Relaxed crystal structures

Y3InTe2 (C2/m), relaxed in r2SCAN+rVV10:
{"group": "C2/m", "cell": {"a": 7.525, "b": 13.04, "c": 7.63, "beta": 109.17}, "sites": [["In", "4g", 0, 0.1681, 0], ["Te", "2b", 0, 0.5, 0], ["Te", "2c", 0, 0, 0.5], ["Te", "4h", 0, 0.6623, 0.5], ["Y", "4i", 0.2376, 0, 0.2373], ["Y", "8j", 0.2507, 0.3299, 0.2408]]}
